Relaxed crystal structures

Bi4O4Se3 (Amm2), relaxed in r2SCAN:
{"group": "Amm2", "cell": {"a": 8.379, "b": 3.923, "c": 13.282}, "sites": [["Bi", "2a", 0, 0, 0], ["Bi", "2b", 0.5, 0, 0.0165], ["Bi", "4c", 0.2324, 0, 0.6879], ["O", "2a", 0, 0, 0.5824], ["O", "2b", 0.5, 0, 0.612], ["O", "4c", 0.2402, 0, 0.0848], ["Se", "2a", 0, 0, 0.2969], ["Se", "4c", 0.3542, 0, 0.3516]]}

Bi4O4Se3 (Amm2), relaxed in HSEsol:
{"group": "Amm2", "cell": {"a": 8.256, "b": 3.876, "c": 13.145}, "sites": [["Bi", "2a", 0, 0, 0], ["Bi", "2b", 0.5, 0, 0.0165], ["Bi", "4c", 0.2319, 0, 0.6884], ["O", "2a", 0, 0, 0.5824], ["O", "2b", 0.5, 0, 0.6119], ["O", "4c", 0.2399, 0, 0.0854], ["Se", "2a", 0, 0, 0.2965], ["Se", "4c", 0.3537, 0, 0.3525]]}
